Relaxed structures from a DFT study of the reaction GeCl2(g) → GeCl2* (addition to dangling bonds; the Ge atom bridges the two sites) at two neighbouring rebonded atoms at a step's foot (bare Si and bare Si) on clean Si(001)-2×1 with rebonded SB steps

They can include metastable forms and reference structures, such as a clean host or a free molecule. Learned potentials proposed many of the starting structures, and made any amorphous part.

A slab (H64Si204), relaxed in r2SCAN+rVV10 with the first 128 atoms held:
268
Lattice="15.3748 0 0 0 30.7495 0 0 0 22.5" pbc="T T F"
H 1.922 0.789 6
H 5.766 0.789 6
H 9.609 0.789 6
H 13.453 0.789 6
H 1.922 3.055 6
H 5.766 3.055 6
H 9.609 3.055 6
H 13.453 3.055 6
H 1.922 4.633 6
H 5.766 4.633 6
H 9.609 4.633 6
H 13.453 4.633 6
H 1.922 6.899 6
H 5.766 6.899 6
H 9.609 6.899 6
H 13.453 6.899 6
H 1.922 8.476 6
H 5.766 8.476 6
H 9.609 8.476 6
H 13.453 8.476 6
H 1.922 10.742 6
H 5.766 10.742 6
H 9.609 10.742 6
H 13.453 10.742 6
H 1.922 12.32 6
H 5.766 12.32 6
H 9.609 12.32 6
H 13.453 12.32 6
H 1.922 14.586 6
H 5.766 14.586 6
H 9.609 14.586 6
H 13.453 14.586 6
H 1.922 16.164 6
H 5.766 16.164 6
H 9.609 16.164 6
H 13.453 16.164 6
H 1.922 18.43 6
H 5.766 18.43 6
H 9.609 18.43 6
H 13.453 18.43 6
H 1.922 20.007 6
H 5.766 20.007 6
H 9.609 20.007 6
H 13.453 20.007 6
H 1.922 22.273 6
H 5.766 22.273 6
H 9.609 22.273 6
H 13.453 22.273 6
H 1.922 23.851 6
H 5.766 23.851 6
H 9.609 23.851 6
H 13.453 23.851 6
H 1.922 26.117 6
H 5.766 26.117 6
H 9.609 26.117 6
H 13.453 26.117 6
H 1.922 27.695 6
H 5.766 27.695 6
H 9.609 27.695 6
H 13.453 27.695 6
H 1.922 29.961 6
H 5.766 29.961 6
H 9.609 29.961 6
H 13.453 29.961 6
Si 1.922 1.922 6.968
Si 5.766 1.922 6.968
Si 9.609 1.922 6.968
Si 13.453 1.922 6.968
Si 1.922 5.766 6.968
Si 5.766 5.766 6.968
Si 9.609 5.766 6.968
Si 13.453 5.766 6.968
Si 1.922 9.609 6.968
Si 5.766 9.609 6.968
Si 9.609 9.609 6.968
Si 13.453 9.609 6.968
Si 1.922 13.453 6.968
Si 5.766 13.453 6.968
Si 9.609 13.453 6.968
Si 13.453 13.453 6.968
Si 1.922 17.297 6.968
Si 5.766 17.297 6.968
Si 9.609 17.297 6.968
Si 13.453 17.297 6.968
Si 1.922 21.14 6.968
Si 5.766 21.14 6.968
Si 9.609 21.14 6.968
Si 13.453 21.14 6.968
Si 1.922 24.984 6.968
Si 5.766 24.984 6.968
Si 9.609 24.984 6.968
Si 13.453 24.984 6.968
Si 1.922 28.828 6.968
Si 5.766 28.828 6.968
Si 9.609 28.828 6.968
Si 13.453 28.828 6.968
Si 0 1.922 8.327
Si 3.844 1.922 8.327
Si 7.687 1.922 8.327
Si 11.531 1.922 8.327
Si 0 5.766 8.327
Si 3.844 5.766 8.327
Si 7.687 5.766 8.327
Si 11.531 5.766 8.327
Si 0 9.609 8.327
Si 3.844 9.609 8.327
Si 7.687 9.609 8.327
Si 11.531 9.609 8.327
Si 0 13.453 8.327
Si 3.844 13.453 8.327
Si 7.687 13.453 8.327
Si 11.531 13.453 8.327
Si 0 17.297 8.327
Si 3.844 17.297 8.327
Si 7.687 17.297 8.327
Si 11.531 17.297 8.327
Si 0 21.14 8.327
Si 3.844 21.14 8.327
Si 7.687 21.14 8.327
Si 11.531 21.14 8.327
Si 0 24.984 8.327
Si 3.844 24.984 8.327
Si 7.687 24.984 8.327
Si 11.531 24.984 8.327
Si 0 28.828 8.327
Si 3.844 28.828 8.327
Si 7.687 28.828 8.327
Si 11.531 28.828 8.327
Si -0.001 3.834 9.616
Si 7.686 3.834 9.616
Si 3.842 3.854 9.615
Si 11.529 3.854 9.615
Si 0.012 11.529 9.619
Si 3.89 11.514 9.618
Si 7.7 11.529 9.618
Si 11.578 11.514 9.618
Si 0.012 26.907 9.618
Si 3.89 26.923 9.619
Si 7.7 26.908 9.618
Si 11.578 26.923 9.618
Si 3.852 15.376 9.673
Si 7.653 15.374 9.671
Si 11.54 15.376 9.674
Si 15.34 15.374 9.673
Si 3.873 19.218 9.715
Si 7.656 19.218 9.709
Si 11.561 19.218 9.717
Si 15.342 19.218 9.712
Si 3.852 23.061 9.673
Si 7.653 23.063 9.671
Si 11.54 23.06 9.674
Si 15.34 23.063 9.673
Si 3.84 7.709 9.781
Si 7.685 7.704 9.795
Si 11.527 7.709 9.781
Si 15.372 7.704 9.795
Si 3.84 30.737 9.793
Si 7.685 30.724 9.783
Si 11.527 30.736 9.793
Si 15.372 30.724 9.783
Si 1.921 3.844 10.939
Si 5.764 3.844 10.939
Si 9.608 3.844 10.939
Si 13.451 3.844 10.939
Si 1.955 11.491 10.887
Si 9.643 11.491 10.885
Si 1.954 26.946 10.887
Si 9.642 26.946 10.886
Si 5.802 11.568 10.97
Si 13.489 11.57 10.972
Si 1.906 15.356 10.964
Si 9.593 15.357 10.964
Si 1.916 19.218 11.012
Si 9.603 19.218 11.011
Si 1.905 23.08 10.964
Si 9.593 23.08 10.964
Si 5.803 26.869 10.97
Si 13.49 26.867 10.971
Si 5.748 15.408 11.077
Si 13.435 15.41 11.082
Si 5.748 23.029 11.077
Si 13.435 23.027 11.082
Si 1.923 7.734 11.228
Si 5.756 7.749 11.226
Si 9.61 7.735 11.228
Si 13.444 7.749 11.226
Si 5.768 19.219 11.182
Si 13.455 19.218 11.188
Si 1.911 30.702 11.228
Si 5.768 30.688 11.226
Si 9.598 30.702 11.228
Si 13.455 30.688 11.226
Si 1.931 13.387 12.204
Si 9.612 13.386 12.202
Si 1.928 25.05 12.204
Si 9.61 25.05 12.202
Si 1.903 17.266 12.314
Si 9.588 17.267 12.313
Si 1.903 21.17 12.314
Si 9.587 21.17 12.313
Si 5.734 13.45 12.355
Si 13.421 13.452 12.36
Si 5.733 24.987 12.356
Si 13.42 24.985 12.36
Si 1.812 2.01 12.457
Si 5.865 2.003 12.454
Si 9.499 2.01 12.457
Si 13.552 2.003 12.454
Si 2.028 5.678 12.457
Si 5.655 5.685 12.455
Si 9.716 5.678 12.457
Si 13.342 5.685 12.455
Si 2.008 9.792 12.538
Si 9.691 9.793 12.537
Si 2.001 28.645 12.538
Si 9.684 28.645 12.537
Si 5.655 9.81 12.553
Si 13.343 9.81 12.553
Si 5.775 17.255 12.553
Si 13.46 17.255 12.563
Si 5.775 21.183 12.553
Si 13.46 21.182 12.563
Si 5.66 28.627 12.553
Si 13.349 28.627 12.552
Si 3.841 2.902 13.192
Si 11.528 2.902 13.192
Si 7.683 4.789 13.187
Si 15.371 4.789 13.187
Si 7.68 10.698 13.346
Si 15.37 10.698 13.341
Si 15.369 27.733 13.346
Si 7.679 27.734 13.35
Si 3.804 12.931 13.615
Si 11.487 12.936 13.616
Si 0.04 13.155 13.568
Si 7.723 13.156 13.568
Si 0.038 25.279 13.571
Si 7.722 25.279 13.572
Si 3.803 25.508 13.614
Si 11.486 25.504 13.614
Si 0.108 17.1 13.838
Si 3.747 17.125 13.796
Si 7.789 17.097 13.832
Si 11.427 17.124 13.802
Si 0.108 21.335 13.838
Si 3.747 21.313 13.796
Si 7.789 21.34 13.833
Si 11.426 21.314 13.802
Si 7.681 2.561 13.9
Si 15.368 2.561 13.9
Si 3.843 5.131 13.907
Si 11.531 5.131 13.907
Si 3.814 10.441 13.994
Si 11.5 10.447 13.985
Si 3.813 27.999 13.99
Si 11.499 27.994 13.979
Si 2.884 14.945 14.409
Si 10.548 14.945 14.404
Si 2.883 23.493 14.409
Si 10.548 23.495 14.403
Si 2.922 19.219 14.549
Si 10.587 19.219 14.543
Si 0.699 19.218 14.802
Si 8.365 19.218 14.797
Si 0.66 15.018 15.016
Si 8.326 15.018 15.027
Si 0.659 23.417 15.019
Si 8.327 23.418 15.029

A slab (H64Si204), relaxed in r2SCAN+rVV10 with the first 128 atoms held:
268
Lattice="15.3748 0 0 0 30.7495 0 0 0 22.5" pbc="T T F"
H 1.922 0.789 6
H 5.766 0.789 6
H 9.609 0.789 6
H 13.453 0.789 6
H 1.922 3.055 6
H 5.766 3.055 6
H 9.609 3.055 6
H 13.453 3.055 6
H 1.922 4.633 6
H 5.766 4.633 6
H 9.609 4.633 6
H 13.453 4.633 6
H 1.922 6.899 6
H 5.766 6.899 6
H 9.609 6.899 6
H 13.453 6.899 6
H 1.922 8.476 6
H 5.766 8.476 6
H 9.609 8.476 6
H 13.453 8.476 6
H 1.922 10.742 6
H 5.766 10.742 6
H 9.609 10.742 6
H 13.453 10.742 6
H 1.922 12.32 6
H 5.766 12.32 6
H 9.609 12.32 6
H 13.453 12.32 6
H 1.922 14.586 6
H 5.766 14.586 6
H 9.609 14.586 6
H 13.453 14.586 6
H 1.922 16.164 6
H 5.766 16.164 6
H 9.609 16.164 6
H 13.453 16.164 6
H 1.922 18.43 6
H 5.766 18.43 6
H 9.609 18.43 6
H 13.453 18.43 6
H 1.922 20.007 6
H 5.766 20.007 6
H 9.609 20.007 6
H 13.453 20.007 6
H 1.922 22.273 6
H 5.766 22.273 6
H 9.609 22.273 6
H 13.453 22.273 6
H 1.922 23.851 6
H 5.766 23.851 6
H 9.609 23.851 6
H 13.453 23.851 6
H 1.922 26.117 6
H 5.766 26.117 6
H 9.609 26.117 6
H 13.453 26.117 6
H 1.922 27.695 6
H 5.766 27.695 6
H 9.609 27.695 6
H 13.453 27.695 6
H 1.922 29.961 6
H 5.766 29.961 6
H 9.609 29.961 6
H 13.453 29.961 6
Si 1.922 1.922 6.968
Si 5.766 1.922 6.968
Si 9.609 1.922 6.968
Si 13.453 1.922 6.968
Si 1.922 5.766 6.968
Si 5.766 5.766 6.968
Si 9.609 5.766 6.968
Si 13.453 5.766 6.968
Si 1.922 9.609 6.968
Si 5.766 9.609 6.968
Si 9.609 9.609 6.968
Si 13.453 9.609 6.968
Si 1.922 13.453 6.968
Si 5.766 13.453 6.968
Si 9.609 13.453 6.968
Si 13.453 13.453 6.968
Si 1.922 17.297 6.968
Si 5.766 17.297 6.968
Si 9.609 17.297 6.968
Si 13.453 17.297 6.968
Si 1.922 21.14 6.968
Si 5.766 21.14 6.968
Si 9.609 21.14 6.968
Si 13.453 21.14 6.968
Si 1.922 24.984 6.968
Si 5.766 24.984 6.968
Si 9.609 24.984 6.968
Si 13.453 24.984 6.968
Si 1.922 28.828 6.968
Si 5.766 28.828 6.968
Si 9.609 28.828 6.968
Si 13.453 28.828 6.968
Si 0 1.922 8.327
Si 3.844 1.922 8.327
Si 7.687 1.922 8.327
Si 11.531 1.922 8.327
Si 0 5.766 8.327
Si 3.844 5.766 8.327
Si 7.687 5.766 8.327
Si 11.531 5.766 8.327
Si 0 9.609 8.327
Si 3.844 9.609 8.327
Si 7.687 9.609 8.327
Si 11.531 9.609 8.327
Si 0 13.453 8.327
Si 3.844 13.453 8.327
Si 7.687 13.453 8.327
Si 11.531 13.453 8.327
Si 0 17.297 8.327
Si 3.844 17.297 8.327
Si 7.687 17.297 8.327
Si 11.531 17.297 8.327
Si 0 21.14 8.327
Si 3.844 21.14 8.327
Si 7.687 21.14 8.327
Si 11.531 21.14 8.327
Si 0 24.984 8.327
Si 3.844 24.984 8.327
Si 7.687 24.984 8.327
Si 11.531 24.984 8.327
Si 0 28.828 8.327
Si 3.844 28.828 8.327
Si 7.687 28.828 8.327
Si 11.531 28.828 8.327
Si 3.845 3.834 9.616
Si 11.532 3.834 9.616
Si 0.002 3.854 9.615
Si 7.689 3.854 9.615
Si 3.831 11.529 9.618
Si 7.64 11.514 9.618
Si 11.518 11.529 9.618
Si 15.328 11.514 9.618
Si 3.831 26.907 9.618
Si 7.641 26.923 9.618
Si 11.519 26.908 9.618
Si 15.328 26.923 9.619
Si 3.879 15.374 9.672
Si 7.678 15.376 9.674
Si 11.565 15.374 9.671
Si 15.366 15.376 9.673
Si 3.876 19.218 9.711
Si 7.658 19.218 9.716
Si 11.563 19.219 9.709
Si 15.345 19.218 9.716
Si 3.879 23.063 9.672
Si 7.679 23.06 9.674
Si 11.566 23.063 9.671
Si 15.367 23.061 9.673
Si 0.003 7.709 9.781
Si 3.846 7.704 9.795
Si 7.691 7.709 9.781
Si 11.534 7.704 9.795
Si 0.004 30.737 9.793
Si 3.847 30.724 9.783
Si 7.692 30.736 9.793
Si 11.534 30.724 9.783
Si 1.923 3.844 10.939
Si 5.768 3.844 10.939
Si 9.611 3.844 10.939
Si 13.455 3.844 10.938
Si 1.889 11.49 10.886
Si 9.576 11.492 10.885
Si 1.89 26.947 10.887
Si 9.577 26.945 10.886
Si 5.729 11.57 10.971
Si 13.416 11.568 10.97
Si 1.938 15.356 10.965
Si 9.625 15.357 10.964
Si 1.928 19.218 11.012
Si 9.615 19.219 11.01
Si 1.938 23.08 10.965
Si 9.626 23.08 10.964
Si 5.729 26.867 10.971
Si 13.416 26.869 10.971
Si 5.783 15.41 11.081
Si 13.471 15.409 11.077
Si 5.784 23.027 11.081
Si 13.471 23.029 11.078
Si 1.921 7.734 11.228
Si 5.775 7.749 11.226
Si 9.609 7.735 11.228
Si 13.462 7.749 11.226
Si 5.764 19.218 11.187
Si 13.451 19.219 11.183
Si 1.933 30.703 11.228
Si 5.764 30.688 11.226
Si 9.621 30.702 11.228
Si 13.451 30.688 11.226
Si 1.914 13.386 12.203
Si 9.606 13.387 12.203
Si 9.607 25.05 12.203
Si 1.917 25.051 12.204
Si 1.942 17.267 12.314
Si 9.631 17.267 12.313
Si 1.942 21.17 12.314
Si 9.631 21.17 12.313
Si 5.797 13.452 12.359
Si 13.486 13.451 12.355
Si 5.797 24.985 12.359
Si 13.486 24.986 12.357
Si 2.032 2.01 12.457
Si 5.666 2.003 12.454
Si 9.719 2.01 12.457
Si 13.354 2.003 12.453
Si 1.815 5.677 12.457
Si 5.876 5.685 12.455
Si 9.503 5.678 12.457
Si 13.563 5.685 12.455
Si 1.837 9.792 12.538
Si 9.527 9.793 12.537
Si 1.844 28.645 12.538
Si 9.534 28.644 12.536
Si 5.876 9.81 12.553
Si 13.565 9.809 12.553
Si 5.757 17.255 12.562
Si 13.445 17.254 12.554
Si 5.757 21.182 12.561
Si 13.445 21.183 12.555
Si 5.87 28.627 12.552
Si 13.558 28.628 12.553
Si 0.003 2.902 13.192
Si 7.691 2.902 13.192
Si 3.847 4.789 13.187
Si 11.535 4.789 13.187
Si 3.85 10.698 13.341
Si 11.539 10.697 13.344
Si 3.85 27.733 13.347
Si 11.539 27.734 13.348
Si 0.041 12.93 13.616
Si 7.731 12.935 13.615
Si 3.804 13.156 13.568
Si 11.497 13.155 13.568
Si 3.806 25.279 13.571
Si 11.496 25.28 13.571
Si 0.042 25.507 13.614
Si 7.731 25.504 13.614
Si 0.099 17.123 13.797
Si 3.737 17.1 13.838
Si 7.79 17.125 13.8
Si 11.429 17.097 13.832
Si 0.099 21.314 13.797
Si 3.737 21.337 13.838
Si 7.79 21.312 13.799
Si 11.429 21.341 13.833
Si 3.85 2.561 13.9
Si 11.538 2.561 13.9
Si 0 5.131 13.907
Si 7.688 5.131 13.907
Si 0.031 10.441 13.993
Si 7.719 10.445 13.986
Si 0.031 27.998 13.987
Si 7.719 27.995 13.982
Si 0.964 14.943 14.407
Si 8.665 14.946 14.404
Si 0.967 23.495 14.407
Si 8.664 23.493 14.405
Si 0.927 19.218 14.545
Si 8.626 19.219 14.546
Si 3.149 19.218 14.802
Si 10.848 19.219 14.791
Si 3.188 15.017 15.021
Si 10.887 15.018 15.022
Si 3.19 23.417 15.024
Si 10.886 23.418 15.025

A slab (H64Si204), relaxed in r2SCAN+rVV10 with the first 128 atoms held:
268
Lattice="15.3748 0 0 0 30.7495 0 0 0 25" pbc="T T F"
H 1.922 0.789 6
H 5.766 0.789 6
H 9.609 0.789 6
H 13.453 0.789 6
H 1.922 3.055 6
H 5.766 3.055 6
H 9.609 3.055 6
H 13.453 3.055 6
H 1.922 4.633 6
H 5.766 4.633 6
H 9.609 4.633 6
H 13.453 4.633 6
H 1.922 6.899 6
H 5.766 6.899 6
H 9.609 6.899 6
H 13.453 6.899 6
H 1.922 8.476 6
H 5.766 8.476 6
H 9.609 8.476 6
H 13.453 8.476 6
H 1.922 10.742 6
H 5.766 10.742 6
H 9.609 10.742 6
H 13.453 10.742 6
H 1.922 12.32 6
H 5.766 12.32 6
H 9.609 12.32 6
H 13.453 12.32 6
H 1.922 14.586 6
H 5.766 14.586 6
H 9.609 14.586 6
H 13.453 14.586 6
H 1.922 16.164 6
H 5.766 16.164 6
H 9.609 16.164 6
H 13.453 16.164 6
H 1.922 18.43 6
H 5.766 18.43 6
H 9.609 18.43 6
H 13.453 18.43 6
H 1.922 20.007 6
H 5.766 20.007 6
H 9.609 20.007 6
H 13.453 20.007 6
H 1.922 22.273 6
H 5.766 22.273 6
H 9.609 22.273 6
H 13.453 22.273 6
H 1.922 23.851 6
H 5.766 23.851 6
H 9.609 23.851 6
H 13.453 23.851 6
H 1.922 26.117 6
H 5.766 26.117 6
H 9.609 26.117 6
H 13.453 26.117 6
H 1.922 27.695 6
H 5.766 27.695 6
H 9.609 27.695 6
H 13.453 27.695 6
H 1.922 29.961 6
H 5.766 29.961 6
H 9.609 29.961 6
H 13.453 29.961 6
Si 1.922 1.922 6.968
Si 5.766 1.922 6.968
Si 9.609 1.922 6.968
Si 13.453 1.922 6.968
Si 1.922 5.766 6.968
Si 5.766 5.766 6.968
Si 9.609 5.766 6.968
Si 13.453 5.766 6.968
Si 1.922 9.609 6.968
Si 5.766 9.609 6.968
Si 9.609 9.609 6.968
Si 13.453 9.609 6.968
Si 1.922 13.453 6.968
Si 5.766 13.453 6.968
Si 9.609 13.453 6.968
Si 13.453 13.453 6.968
Si 1.922 17.297 6.968
Si 5.766 17.297 6.968
Si 9.609 17.297 6.968
Si 13.453 17.297 6.968
Si 1.922 21.14 6.968
Si 5.766 21.14 6.968
Si 9.609 21.14 6.968
Si 13.453 21.14 6.968
Si 1.922 24.984 6.968
Si 5.766 24.984 6.968
Si 9.609 24.984 6.968
Si 13.453 24.984 6.968
Si 1.922 28.828 6.968
Si 5.766 28.828 6.968
Si 9.609 28.828 6.968
Si 13.453 28.828 6.968
Si 0 1.922 8.327
Si 3.844 1.922 8.327
Si 7.687 1.922 8.327
Si 11.531 1.922 8.327
Si 0 5.766 8.327
Si 3.844 5.766 8.327
Si 7.687 5.766 8.327
Si 11.531 5.766 8.327
Si 0 9.609 8.327
Si 3.844 9.609 8.327
Si 7.687 9.609 8.327
Si 11.531 9.609 8.327
Si 0 13.453 8.327
Si 3.844 13.453 8.327
Si 7.687 13.453 8.327
Si 11.531 13.453 8.327
Si 0 17.297 8.327
Si 3.844 17.297 8.327
Si 7.687 17.297 8.327
Si 11.531 17.297 8.327
Si 0 21.14 8.327
Si 3.844 21.14 8.327
Si 7.687 21.14 8.327
Si 11.531 21.14 8.327
Si 0 24.984 8.327
Si 3.844 24.984 8.327
Si 7.687 24.984 8.327
Si 11.531 24.984 8.327
Si 0 28.828 8.327
Si 3.844 28.828 8.327
Si 7.687 28.828 8.327
Si 11.531 28.828 8.327
Si 0 3.834 9.616
Si 7.687 3.834 9.616
Si 3.842 3.854 9.614
Si 11.53 3.854 9.615
Si 0.013 11.529 9.618
Si 3.892 11.514 9.618
Si 7.701 11.529 9.618
Si 11.579 11.514 9.618
Si 0.012 26.907 9.618
Si 3.891 26.923 9.619
Si 7.7 26.908 9.618
Si 11.577 26.923 9.619
Si 3.853 15.376 9.674
Si 7.653 15.374 9.671
Si 11.54 15.376 9.674
Si 15.34 15.374 9.672
Si 3.873 19.218 9.716
Si 7.655 19.219 9.71
Si 11.561 19.219 9.716
Si 15.341 19.219 9.71
Si 3.852 23.061 9.674
Si 7.654 23.063 9.671
Si 11.539 23.061 9.674
Si 15.339 23.063 9.672
Si 3.84 7.709 9.781
Si 7.685 7.704 9.795
Si 11.527 7.709 9.781
Si 15.372 7.704 9.795
Si 3.84 30.737 9.793
Si 7.685 30.724 9.783
Si 11.527 30.736 9.793
Si 15.372 30.724 9.783
Si 1.922 3.844 10.939
Si 5.764 3.844 10.938
Si 9.608 3.843 10.939
Si 13.452 3.842 10.938
Si 1.956 11.489 10.886
Si 9.643 11.491 10.886
Si 1.954 26.948 10.886
Si 9.641 26.946 10.887
Si 5.803 11.569 10.971
Si 13.49 11.569 10.971
Si 1.906 15.357 10.965
Si 9.593 15.357 10.964
Si 1.915 19.218 11.011
Si 9.603 19.219 11.011
Si 1.905 23.08 10.964
Si 9.593 23.081 10.965
Si 5.803 26.869 10.971
Si 13.49 26.867 10.971
Si 5.748 15.409 11.079
Si 13.435 15.41 11.08
Si 5.749 23.028 11.078
Si 13.434 23.027 11.08
Si 1.922 7.734 11.227
Si 5.756 7.748 11.227
Si 9.61 7.734 11.228
Si 13.444 7.748 11.226
Si 5.768 19.218 11.184
Si 13.454 19.219 11.186
Si 1.91 30.703 11.228
Si 5.767 30.688 11.226
Si 9.598 30.702 11.228
Si 13.454 30.687 11.226
Si 1.929 13.385 12.202
Si 9.615 13.387 12.203
Si 1.926 25.051 12.203
Si 9.612 25.051 12.204
Si 1.901 17.267 12.314
Si 9.588 17.268 12.313
Si 1.9 21.17 12.313
Si 9.588 21.171 12.314
Si 5.735 13.451 12.357
Si 13.421 13.452 12.357
Si 5.734 24.987 12.356
Si 13.42 24.985 12.359
Si 1.812 2.01 12.457
Si 5.864 2.003 12.452
Si 9.499 2.009 12.457
Si 13.552 2.002 12.455
Si 2.03 5.677 12.458
Si 5.654 5.684 12.455
Si 9.714 5.677 12.457
Si 13.343 5.684 12.454
Si 2.006 9.791 12.537
Si 9.692 9.792 12.536
Si 1.998 28.646 12.538
Si 9.685 28.645 12.539
Si 5.654 9.809 12.553
Si 13.341 9.809 12.553
Si 5.775 17.254 12.557
Si 13.461 17.255 12.559
Si 5.775 21.183 12.556
Si 13.461 21.182 12.56
Si 5.66 28.628 12.553
Si 13.346 28.626 12.553
Si 3.84 2.903 13.191
Si 11.527 2.899 13.195
Si 7.683 4.785 13.185
Si 15.372 4.788 13.186
Si 7.68 10.698 13.343
Si 15.368 10.699 13.339
Si 15.367 27.731 13.344
Si 7.679 27.736 13.351
Si 3.803 12.934 13.616
Si 11.49 12.932 13.616
Si 0.038 13.157 13.567
Si 7.725 13.155 13.569
Si 0.037 25.276 13.571
Si 7.722 25.281 13.571
Si 3.803 25.508 13.614
Si 11.487 25.505 13.614
Si 0.104 17.102 13.836
Si 3.744 17.125 13.797
Si 7.792 17.096 13.835
Si 11.429 17.124 13.798
Si 0.105 21.337 13.837
Si 3.744 21.316 13.795
Si 7.791 21.339 13.835
Si 11.429 21.312 13.8
Si 7.68 2.557 13.9
Si 15.369 2.561 13.901
Si 3.844 5.131 13.909
Si 11.531 5.129 13.905
Si 3.812 10.444 13.989
Si 11.499 10.444 13.988
Si 3.812 28 13.987
Si 11.499 27.996 13.986
Si 2.874 14.945 14.407
Si 10.559 14.942 14.406
Si 2.874 23.498 14.406
Si 10.557 23.493 14.406
Si 2.913 19.221 14.543
Si 10.596 19.217 14.548
Si 0.691 19.219 14.803
Si 8.373 19.218 14.794
Si 0.65 15.02 15.02
Si 8.336 15.016 15.026
Si 0.649 23.417 15.028
Si 8.335 23.418 15.021
